Relaxed crystal structures

Ca3GeO4Cl2 (Pnma), relaxed in r2SCAN:
{"group": "Pnma", "cell": {"a": 11.612, "b": 10.354, "c": 5.722}, "sites": [["Ca", "4c", 0.0394, 0.25, 0.1006], ["Ca", "8d", 0.1651, 0.5807, 0.383], ["Ge", "4c", 0.2781, 0.25, 0.3214], ["O", "4c", 0.3354, 0.25, 0.6043], ["O", "4c", 0.3974, 0.25, 0.1272], ["O", "8d", 0.1963, 0.1177, 0.2218], ["Cl", "8d", 0.0713, 0.0676, 0.7474]]}

Ca3SiO4I2 (P-1), relaxed in r2SCAN:
{"group": "P-1", "cell": {"a": 5.09, "b": 6.736, "c": 12.952, "alpha": 94.04, "beta": 90.4, "gamma": 90.8}, "sites": [["Ca", "1a", 0, 0, 0], ["Ca", "1c", 0, 0.5, 0], ["Ca", "2i", 1.04, 0.2843, 0.2505], ["Ca", "2i", 0.4696, 0.7818, 0.191], ["Si", "2i", 0.4376, 0.2609, 0.0809], ["O", "2i", 0.7576, 0.2592, 0.0836], ["O", "2i", 0.309, 0.2457, 0.9627], ["O", "2i", 0.2973, 0.0727, 0.1353], ["O", "2i", 0.3081, 0.463, 0.1366], ["I", "2i", 0.5362, 0.236, 0.3843], ["I", "2i", 0.9676, 0.7494, 0.3243]]}

CaAl2ThO6 (P21/m), relaxed in r2SCAN:
{"group": "P2_1/m", "cell": {"a": 7.503, "b": 7.482, "c": 7.49, "beta": 90.04}, "sites": [["Th", "2e", 0.2561, 0.25, 0.2367], ["Th", "2e", 0.7592, 0.25, 0.247], ["Ca", "2e", 0.7589, 0.25, 0.739], ["Ca", "2e", 0.2651, 0.25, 0.7343], ["Al", "2a", 0, 0, 0], ["Al", "2b", 0.5, 0, 0], ["Al", "2c", 0, 0, 0.5], ["Al", "2d", 0.5, 0, 0.5], ["O", "2e", 0.5309, 0.25, 0.0343], ["O", "2e", 0.0287, 0.25, 0.5146], ["O", "2e", 0.9574, 0.25, 0.992], ["O", "2e", 0.4687, 0.25, 0.4718], ["O", "4f", 0.25, 0.039, 0.9723], ["O", "4f", 0.7499, 0.0302, 0.4711], ["O", "4f", 0.5309, 0.0183, 0.7503], ["O", "4f", 0.0266, 0.0268, 0.2492]]}
